Relaxed structures: P4/mmm Ba2Nb5O9(001) on Fm-3m SrS(100)

1 cell of Ba2Nb5O9(001) on 1 of SrS(100), with [010] along [011]; the film is strained by +2.2% and +2.2% in the plane and −1.3% along its normal. The learned potential PET-MAD placed the film on the substrate, for up to three pairs of terminations. DFT then relaxed up to 6 Å on each side of the interface, with the rest of the substrate held and the rest of the film rigid, and the same atoms of each slab alone.

The interface (Ba2Nb5O9S6Sr6), relaxed in r2SCAN+rVV10:
28
Lattice="4.2603 0 0 0 4.2603 0 0 0 40.96" pbc="T T F"
S 0.004 0.003 6.782
Sr 2.134 2.133 6.828
Sr 0.005 0.004 9.77
S 2.133 2.134 9.786
S 0 0 12.792
Sr 2.13 2.13 12.792
Sr 0 0 15.805
S 2.13 2.13 15.805
Sr 2.132 2.127 18.773
S 0.002 4.257 18.866
S 2.136 2.123 21.663
Sr 0.005 4.254 22.056
O 0.005 2.121 24.078
O 2.136 4.252 24.078
Nb 2.135 2.122 24.176
Nb 0.006 2.122 26.153
O 0.006 4.251 26.17
Nb 2.136 4.251 26.153
Nb 2.135 2.12 28.126
O 0.005 2.121 28.268
O 2.136 4.251 28.268
Ba 0.008 4.253 30.087
O 2.133 2.118 30.241
O 0.005 2.123 32.212
Nb 2.14 2.121 32.203
O 2.142 4.247 32.212
Ba 0.019 4.252 33.962
O 2.124 2.113 34.148

The strained slab of P4/mmm Ba2Nb5O9(001) alone (Ba2Nb5O9), relaxed in r2SCAN+rVV10:
16
Lattice="4.2603 0 0 0 4.2603 0 0 0 24" pbc="T T F"
O 0.006 2.12 6.992
O 2.136 4.248 6.992
Nb 2.137 2.119 7.094
Nb 0.006 2.119 9.019
Nb 2.136 4.251 9.019
O 0.006 4.249 9.091
Nb 2.135 2.118 11.022
O 0.006 2.119 11.152
O 2.136 4.249 11.152
Ba 0.009 4.251 12.972
O 2.133 2.116 13.126
O 0.005 2.12 15.097
Nb 2.14 2.118 15.088
O 2.142 4.245 15.097
Ba 0.019 4.25 16.847
O 2.125 2.111 17.033

The interface (Ba2Nb5O9S6Sr6), relaxed in r2SCAN+rVV10:
28
Lattice="4.2603 0 0 0 4.2603 0 0 0 40.96" pbc="T T F"
S 0.004 0.003 6.546
Sr 2.134 2.133 6.592
Sr 0.005 0.004 9.533
S 2.133 2.134 9.549
S 0 0 12.556
Sr 2.13 2.13 12.556
Sr 0 0 15.568
S 2.13 2.13 15.568
Sr 2.128 2.128 18.558
S 4.258 4.258 18.6
S 2.127 2.126 21.529
Sr 4.256 4.255 21.662
O 4.256 4.255 24.295
Ba 2.123 2.123 24.564
O 4.254 2.124 26.288
O 2.125 4.253 26.288
Nb 4.253 4.253 26.285
O 4.255 4.255 28.227
Ba 2.124 2.122 28.413
O 4.254 2.122 30.202
O 2.122 4.252 30.202
Nb 4.255 4.254 30.34
O 2.125 2.122 32.26
Nb 4.258 2.114 32.351
Nb 2.12 4.253 32.351
Nb 0.002 0.001 34.26
O 4.251 2.122 34.387
O 2.12 4.252 34.385

The strained slab of P4/mmm Ba2Nb5O9(001) alone (Ba2Nb5O9), relaxed in r2SCAN+rVV10:
16
Lattice="4.2603 0 0 0 4.2603 0 0 0 24" pbc="T T F"
O 4.253 4.257 6.993
Ba 2.127 2.125 7.133
O 4.256 2.126 8.905
O 2.125 4.255 8.905
Nb 4.256 4.255 8.917
O 4.255 4.258 10.878
Ba 2.125 2.125 11.067
O 4.254 2.125 12.854
O 2.123 4.255 12.854
Nb 4.256 4.257 12.993
O 2.125 2.125 14.912
Nb 4.258 2.117 15.003
Nb 2.12 4.255 15.004
Nb 0.003 0.004 16.912
O 4.252 2.125 17.039
O 2.12 4.255 17.038
